Relaxed point defects in SiC (P3m1)

Each is one defect in a periodic cell, named by the atoms that it adds and removes. Nearby atoms may have rearranged, and its site needn't be the most stable one. Unless it was free, the lattice is the bulk crystal's, which may come from another functional.

One interstitial Be atom (BeC280Si280), loosely relaxed in r2SCAN:
561
Lattice="-6.1576 -10.6652 0 12.3152 -5.3326 0 1.5394 -7.9989 35.2431" pbc="T T T"
Si 1.539 -13.333 -0.002
Si 4.618 -13.333 -0.002
Si -3.079 -10.666 -0.002
Si 0 -10.666 -0.002
Si 3.079 -10.666 -0.002
Si 6.158 -10.666 -0.002
Si -4.618 -8 -0.002
Si -1.539 -8 -0.002
Si 1.539 -8 -0.002
Si 4.618 -8 -0.002
Si 7.697 -8 -0.002
Si -3.079 -5.334 -0.002
Si 0 -5.334 -0.002
Si 3.079 -5.334 -0.002
Si 6.157 -5.334 -0.002
Si 9.236 -5.334 -0.002
Si -1.539 -2.668 -0.002
Si 1.539 -2.668 -0.002
Si 4.618 -2.667 -0.002
Si 0 -0.001 -0.002
C 6.158 -16 1.885
C 1.54 -13.333 1.885
C 4.619 -13.333 1.885
C 7.697 -13.334 1.885
C -3.079 -10.667 1.885
C 0 -10.667 1.885
C 3.079 -10.667 1.885
C 6.158 -10.667 1.885
C 9.237 -10.667 1.885
C -1.539 -8.001 1.885
C 1.54 -8.001 1.885
C 4.618 -8.001 1.885
C 7.697 -8.001 1.885
C 10.776 -8.001 1.885
C 0 -5.334 1.885
C 3.079 -5.334 1.885
C 6.158 -5.334 1.885
C 9.237 -5.334 1.885
C 1.54 -2.668 1.885
C 4.619 -2.668 1.885
Si 3.079 -14.222 2.517
Si 6.158 -14.223 2.517
Si -4.618 -11.556 2.518
Si -1.539 -11.556 2.518
Si 1.54 -11.556 2.518
Si 4.619 -11.556 2.517
Si 7.697 -11.556 2.517
Si -3.078 -8.89 2.518
Si 0.001 -8.89 2.518
Si 3.079 -8.89 2.518
Si 6.158 -8.89 2.517
Si 9.237 -8.89 2.517
Si -1.539 -6.223 2.517
Si 1.54 -6.224 2.518
Si 4.619 -6.224 2.518
Si 7.698 -6.224 2.517
Si 10.776 -6.224 2.517
Si 0.001 -3.557 2.517
Si 3.079 -3.557 2.518
Si 6.158 -3.557 2.518
C 0.001 -14.223 4.41
C 3.08 -14.224 4.41
C 6.159 -14.223 4.41
C -4.617 -11.557 4.41
C -1.539 -11.557 4.411
C 1.54 -11.557 4.41
C 4.619 -11.557 4.41
C 7.698 -11.557 4.41
C -3.078 -8.891 4.41
C 0.001 -8.891 4.411
C 3.08 -8.891 4.41
C 6.159 -8.891 4.41
C 9.237 -8.891 4.41
C -1.539 -6.225 4.41
C 1.54 -6.225 4.411
C 4.619 -6.225 4.41
C 7.698 -6.225 4.41
C 10.777 -6.224 4.41
C 0.001 -3.558 4.41
C 3.079 -3.558 4.411
Si 6.158 -16.001 5.036
Si -1.539 -13.335 5.036
Si 1.54 -13.335 5.036
Si 4.619 -13.335 5.036
Si 7.698 -13.335 5.036
Si -3.078 -10.668 5.036
Si 0.001 -10.668 5.036
Si 3.08 -10.669 5.036
Si 6.159 -10.669 5.036
Si 9.237 -10.668 5.036
Si -1.539 -8.002 5.036
Si 1.54 -8.002 5.036
Si 4.619 -8.002 5.036
Si 7.698 -8.002 5.036
Si 10.776 -8.002 5.036
Si 0.001 -5.336 5.036
Si 3.08 -5.336 5.036
Si 6.159 -5.336 5.036
Si 9.237 -5.336 5.036
Si 1.54 -2.669 5.036
C 3.079 -16.004 6.923
C 6.158 -16.004 6.923
C -1.539 -13.337 6.923
C 1.54 -13.338 6.923
C 4.619 -13.338 6.923
C 7.697 -13.338 6.923
C -3.079 -10.671 6.923
C 0 -10.671 6.923
C 3.079 -10.672 6.923
C 6.158 -10.672 6.923
C 9.236 -10.672 6.923
C -1.54 -8.005 6.923
C 1.539 -8.005 6.923
C 4.618 -8.005 6.923
C 7.697 -8.006 6.923
C 10.776 -8.005 6.923
C -0.001 -5.339 6.923
C 3.079 -5.339 6.923
C 6.158 -5.339 6.923
C 1.539 -2.672 6.923
Si 1.54 -15.116 7.55
Si -3.079 -12.449 7.55
Si 0 -12.449 7.549
Si 1.539 -9.783 7.55
Si 10.775 -9.783 7.55
Si -0.001 -7.117 7.55
Si 3.079 -7.117 7.549
Si 6.158 -7.117 7.55
Si 12.314 -7.116 7.55
Si 1.538 -4.45 7.549
Si 4.618 -4.45 7.549
Si 4.618 -15.116 7.55
Si 7.697 -15.115 7.55
Si 3.079 -12.45 7.55
Si 6.158 -12.449 7.551
Si 9.236 -12.449 7.55
Si -1.54 -9.783 7.55
Si 4.618 -9.783 7.55
Si 7.697 -9.783 7.55
Si 9.236 -7.117 7.55
C 6.157 -17.784 9.438
C 1.539 -15.119 9.438
C 4.619 -15.118 9.439
C 7.696 -15.118 9.439
C -3.08 -12.451 9.438
C -0.001 -12.451 9.438
C 3.078 -12.452 9.438
C 6.157 -12.452 9.439
C 9.236 -12.452 9.439
C -1.54 -9.785 9.439
C 1.538 -9.785 9.439
C 4.618 -9.786 9.438
C 7.697 -9.787 9.439
C 10.775 -9.787 9.438
C -0.001 -7.12 9.439
C 3.078 -7.119 9.437
C 6.158 -7.12 9.438
C 9.236 -7.12 9.438
C 1.539 -4.453 9.437
C 4.618 -4.453 9.437
Si 4.618 -16.896 10.063
Si 0 -14.23 10.062
Si 3.078 -14.23 10.063
Si 6.157 -14.229 10.066
Si -4.619 -11.563 10.064
Si -1.54 -11.563 10.063
Si 1.539 -11.563 10.063
Si 4.617 -11.564 10.064
Si 7.696 -11.564 10.065
Si -3.08 -8.897 10.063
Si -0.001 -8.897 10.065
Si 3.078 -8.897 10.063
Si 6.157 -8.897 10.063
Si 9.236 -8.898 10.064
Si -1.541 -6.232 10.065
Si 1.539 -6.231 10.062
Si 4.618 -6.231 10.062
Si 7.697 -6.231 10.064
Si -0.001 -3.564 10.061
Si 3.078 -3.565 10.062
C -3.079 -14.233 11.95
C 12.314 -8.9 11.949
C 4.618 -16.899 11.951
C 7.697 -16.898 11.954
C 0 -14.233 11.95
C 3.078 -14.232 11.951
C 6.158 -14.232 11.956
C 9.235 -14.232 11.954
C -1.541 -11.565 11.953
C 1.538 -11.565 11.951
C 4.617 -11.566 11.952
C 7.696 -11.568 11.955
C 10.774 -11.568 11.955
C -0.002 -8.899 11.955
C 3.079 -8.899 11.951
C 6.158 -8.9 11.951
C 9.236 -8.901 11.952
C 1.539 -6.233 11.95
C 4.619 -6.234 11.951
C 7.697 -6.234 11.952
Si 3.078 -16.011 12.583
Si 6.155 -16.012 12.582
Si -4.619 -13.347 12.579
Si -1.54 -13.347 12.58
Si 1.539 -13.344 12.582
Si 4.615 -13.344 12.582
Si 7.697 -13.346 12.586
Si -3.08 -10.677 12.583
Si -0.001 -10.679 12.582
Si 3.078 -10.678 12.583
Si 6.156 -10.678 12.582
Si 9.235 -10.678 12.583
Si -1.543 -8.014 12.585
Si 1.54 -8.011 12.581
Si 4.619 -8.012 12.583
Si 7.697 -8.012 12.583
Si 10.775 -8.012 12.582
Si 0 -5.345 12.58
Si 3.079 -5.346 12.582
Si 6.158 -5.346 12.583
C 0 -16.016 14.476
C 3.077 -16.015 14.476
C 6.154 -16.017 14.476
C -4.62 -13.353 14.472
C -1.54 -13.354 14.472
C 7.698 -13.352 14.49
C 1.537 -13.348 14.476
C 4.613 -13.348 14.475
C -3.081 -10.683 14.486
C -0.002 -10.684 14.476
C 3.077 -10.682 14.477
C 6.154 -10.682 14.476
C 9.234 -10.684 14.478
C -1.547 -8.021 14.49
C 1.541 -8.015 14.474
C 4.618 -8.016 14.476
C 7.696 -8.017 14.477
C 10.774 -8.017 14.475
C 0.001 -5.351 14.473
C 3.078 -5.352 14.476
Si 1.539 -16.904 15.104
Si 4.613 -16.906 15.102
Si 7.692 -16.912 15.089
Si -3.079 -14.24 15.1
Si 0 -14.24 15.102
Si 3.074 -14.238 15.103
Si 6.147 -14.237 15.092
Si 9.232 -14.243 15.102
Si -1.539 -11.581 15.089
Si 1.54 -11.572 15.102
Si 4.615 -11.57 15.104
Si 7.689 -11.566 15.093
Si 10.779 -11.566 15.091
Si 0.007 -8.904 15.091
Si 3.08 -8.904 15.103
Si 6.156 -8.903 15.104
Si 9.235 -8.902 15.103
Si 12.312 -8.906 15.1
Si 1.54 -6.238 15.102
Si 4.619 -6.238 15.103
C 1.54 -16.9 16.991
C 4.615 -16.901 16.99
C 7.692 -16.919 16.979
C -3.077 -14.236 16.987
C 0 -14.235 16.989
C 3.073 -14.233 16.99
C 6.135 -14.227 16.981
C 9.233 -14.236 17.049
C -1.538 -11.586 16.98
C 1.539 -11.567 16.99
C 4.614 -11.566 16.992
C 7.68 -11.558 16.984
C 10.791 -11.557 16.982
C 0.02 -8.895 16.981
C 3.083 -8.899 16.991
C 6.157 -8.901 16.992
C 9.236 -8.901 16.99
C 12.316 -8.903 16.989
C 1.541 -6.235 16.991
C 4.622 -6.236 16.99
Si 3.075 -17.788 17.619
Si 6.149 -17.796 17.617
Si 7.611 -15.169 17.555
Si -1.537 -15.124 17.619
Si 1.538 -15.124 17.619
Si 4.601 -15.124 17.619
Si -3.082 -12.468 17.612
Si 0.009 -12.464 17.618
Si 3.077 -12.456 17.621
Si 6.143 -12.452 17.617
Si 9.238 -12.363 17.562
Si -1.458 -9.834 17.558
Si 1.554 -9.792 17.619
Si 4.619 -9.787 17.62
Si 7.694 -9.776 17.62
Si 10.777 -9.778 17.617
Si 0.009 -7.12 17.616
Si 3.085 -7.12 17.621
Si 6.161 -7.122 17.621
Si 1.542 -4.456 17.619
Be 9.237 -14.233 18.879
C 3.081 -17.783 19.507
C 6.164 -17.777 19.503
C -4.614 -15.117 19.507
C -1.536 -15.118 19.507
C 1.54 -15.113 19.507
C 4.623 -15.11 19.505
C 7.74 -15.088 19.489
C -3.08 -12.467 19.503
C 9.236 -12.499 19.492
C -0.011 -12.441 19.504
C 3.069 -12.446 19.508
C 6.136 -12.44 19.507
C -1.584 -9.755 19.49
C 1.529 -9.777 19.506
C 4.613 -9.782 19.508
C 7.698 -9.794 19.506
C 10.776 -9.792 19.505
C 0.019 -7.106 19.507
C 3.086 -7.116 19.508
C 6.162 -7.12 19.508
Si 4.618 -18.667 20.137
Si 7.689 -18.681 20.136
Si -3.074 -16.005 20.135
Si 0.004 -16.006 20.135
Si 3.079 -16.004 20.136
Si 6.147 -16.005 20.129
Si -1.532 -13.348 20.138
Si 1.535 -13.335 20.136
Si 4.598 -13.336 20.137
Si 0.002 -10.672 20.132
Si 3.075 -10.669 20.138
Si 6.149 -10.659 20.14
Si 9.234 -10.666 20.135
Si 12.326 -10.658 20.141
Si 1.558 -8.001 20.14
Si 4.622 -8.003 20.137
Si 7.701 -8.006 20.134
Si 9.24 -16.089 20.2
Si 7.621 -13.286 20.201
Si 10.85 -13.291 20.198
C 4.621 -18.662 22.021
C 7.699 -18.66 22.022
C -3.076 -15.995 22.024
C 0.003 -15.997 22.023
C 3.08 -15.994 22.021
C 6.166 -15.989 22.013
C 9.235 -15.995 22.044
C -1.539 -13.329 22.024
C 1.535 -13.327 22.022
C 4.615 -13.328 22.024
C 7.69 -13.323 22.046
C 10.781 -13.322 22.045
C -0.01 -10.655 22.016
C 3.076 -10.663 22.024
C 6.154 -10.661 22.025
C 9.238 -10.67 22.018
C 12.318 -10.662 22.025
C 1.542 -7.996 22.026
C 4.619 -7.996 22.024
C 7.7 -7.999 22.022
Si 4.618 -16.883 22.647
Si 6.159 -19.549 22.654
Si -1.536 -16.884 22.655
Si 1.542 -16.885 22.653
Si 7.691 -16.888 22.665
Si -3.077 -14.219 22.657
Si 0.001 -14.221 22.654
Si 3.074 -14.217 22.653
Si 6.147 -14.218 22.665
Si 9.235 -14.213 22.663
Si -1.534 -11.558 22.663
Si 1.538 -11.55 22.651
Si 4.615 -11.55 22.656
Si 7.692 -11.537 22.665
Si 10.781 -11.537 22.668
Si 0.011 -8.884 22.667
Si 3.082 -8.885 22.656
Si 6.158 -8.881 22.655
Si 9.239 -8.882 22.651
Si 1.543 -6.217 22.657
C 3.082 -19.545 24.545
C 6.16 -19.543 24.548
C -1.536 -16.879 24.549
C 1.544 -16.879 24.546
C 4.622 -16.876 24.542
C 0.002 -14.213 24.548
C 3.079 -14.211 24.546
C 9.237 -14.209 24.549
C 1.538 -11.544 24.546
C 4.619 -11.545 24.549
C 3.081 -8.879 24.549
C 6.16 -8.878 24.548
C 7.696 -16.877 24.552
C -3.077 -14.212 24.55
C 6.156 -14.211 24.552
C -1.537 -11.545 24.552
C 7.698 -11.541 24.553
C 10.777 -11.542 24.555
C 0.002 -8.879 24.554
C 1.542 -6.213 24.551
Si 1.542 -18.656 25.173
Si 4.62 -18.655 25.171
Si 7.699 -18.658 25.176
Si -3.075 -15.991 25.174
Si 0.004 -15.992 25.173
Si 3.081 -15.99 25.171
Si 6.156 -15.99 25.177
Si 9.237 -15.99 25.176
Si -1.536 -13.326 25.175
Si 1.54 -13.324 25.172
Si 4.616 -13.322 25.176
Si 7.696 -13.321 25.177
Si 10.778 -13.321 25.178
Si 0.002 -10.658 25.178
Si 3.078 -10.657 25.174
Si 6.156 -10.655 25.176
Si 9.237 -10.653 25.179
Si 12.319 -10.655 25.176
Si 1.544 -7.991 25.177
Si 4.621 -7.991 25.174
C 6.159 -21.325 27.063
C 1.541 -18.66 27.06
C 4.619 -18.659 27.059
C 7.698 -18.659 27.062
C -3.077 -15.993 27.062
C 0.002 -15.994 27.06
C 3.08 -15.994 27.059
C 6.157 -15.993 27.063
C 9.237 -15.993 27.062
C -1.538 -13.328 27.062
C 1.54 -13.328 27.06
C 4.618 -13.327 27.062
C 7.697 -13.326 27.063
C 10.776 -13.326 27.064
C 0.001 -10.661 27.064
C 3.079 -10.661 27.061
C 6.157 -10.66 27.063
C 9.237 -10.659 27.064
C 1.541 -7.994 27.063
C 4.62 -7.995 27.062
Si 4.619 -20.436 27.689
Si 7.699 -20.437 27.689
Si 0.001 -17.771 27.688
Si 3.079 -17.771 27.688
Si 6.157 -17.772 27.689
Si 9.237 -17.772 27.689
Si -1.537 -15.106 27.688
Si 1.541 -15.106 27.687
Si 4.617 -15.105 27.689
Si 7.696 -15.104 27.689
Si 10.776 -15.105 27.69
Si 0.002 -12.44 27.689
Si 3.078 -12.439 27.689
Si 6.156 -12.437 27.69
Si 9.236 -12.437 27.69
Si 12.317 -12.437 27.69
Si 1.541 -9.772 27.689
Si 4.618 -9.772 27.689
Si 7.696 -9.771 27.69
Si 3.081 -7.106 27.689
C 4.618 -20.439 29.576
C 7.698 -20.439 29.576
C -3.078 -17.773 29.576
C 0 -17.773 29.576
C 3.079 -17.773 29.575
C 6.158 -17.773 29.576
C 9.237 -17.773 29.576
C -1.539 -15.107 29.576
C 1.54 -15.107 29.575
C 4.618 -15.107 29.576
C 7.697 -15.107 29.576
C 10.776 -15.107 29.576
C 0.001 -12.441 29.576
C 3.079 -12.441 29.576
C 6.157 -12.44 29.577
C 9.236 -12.44 29.576
C 12.316 -12.44 29.576
C 1.54 -9.774 29.576
C 4.618 -9.774 29.576
C 7.697 -9.774 29.577
Si 7.698 -22.216 30.208
Si 0 -19.55 30.208
Si 3.078 -19.55 30.208
Si 6.158 -19.551 30.208
Si 9.237 -19.551 30.208
Si -1.539 -16.884 30.208
Si 1.54 -16.885 30.207
Si 4.618 -16.885 30.208
Si 7.697 -16.885 30.208
Si 10.776 -16.885 30.208
Si 0.001 -14.218 30.208
Si 3.078 -14.218 30.208
Si 6.157 -14.218 30.208
Si 9.236 -14.218 30.208
Si 12.316 -14.218 30.208
Si 1.54 -11.552 30.208
Si 4.617 -11.552 30.208
Si 7.696 -11.551 30.208
Si 10.776 -11.551 30.208
Si 3.079 -8.885 30.208
C 7.696 -22.219 32.101
C -0.001 -19.553 32.101
C 3.078 -19.553 32.101
C 6.157 -19.553 32.101
C 9.236 -19.553 32.101
C -1.54 -16.886 32.101
C 1.539 -16.887 32.101
C 4.617 -16.887 32.101
C 7.696 -16.887 32.101
C 10.775 -16.887 32.101
C -0.001 -14.22 32.101
C 3.078 -14.221 32.101
C 6.157 -14.22 32.101
C 9.236 -14.221 32.101
C 12.314 -14.22 32.101
C 1.539 -11.554 32.101
C 4.617 -11.554 32.101
C 7.696 -11.554 32.101
C 10.775 -11.554 32.101
C 3.078 -8.887 32.101
Si 1.539 -20.442 32.726
Si 4.617 -20.442 32.726
Si 7.696 -20.442 32.726
Si -3.079 -17.775 32.726
Si -0.001 -17.776 32.726
Si 3.078 -17.776 32.726
Si 6.157 -17.776 32.726
Si 9.236 -17.776 32.726
Si -1.54 -15.109 32.726
Si 1.539 -15.11 32.726
Si 4.617 -15.11 32.726
Si 7.696 -15.11 32.726
Si 10.775 -15.11 32.726
Si 0 -12.443 32.726
Si 3.078 -12.443 32.726
Si 6.157 -12.443 32.727
Si 9.236 -12.443 32.726
Si 12.315 -12.443 32.726
Si 1.539 -9.777 32.726
Si 4.617 -9.777 32.726
C 6.157 -23.109 34.614
C 1.539 -20.442 34.614
C 4.618 -20.443 34.613
C 7.697 -20.443 34.614
C -3.079 -17.776 34.614
C 0 -17.776 34.614
C 3.079 -17.776 34.613
C 6.157 -17.776 34.614
C 9.236 -17.776 34.614
C -1.539 -15.11 34.613
C 1.539 -15.11 34.613
C 4.618 -15.11 34.614
C 7.697 -15.11 34.614
C 10.776 -15.11 34.614
C 0 -12.444 34.613
C 3.079 -12.444 34.614
C 6.157 -12.443 34.614
C 9.236 -12.444 34.614
C 1.539 -9.777 34.614
C 4.618 -9.777 34.614
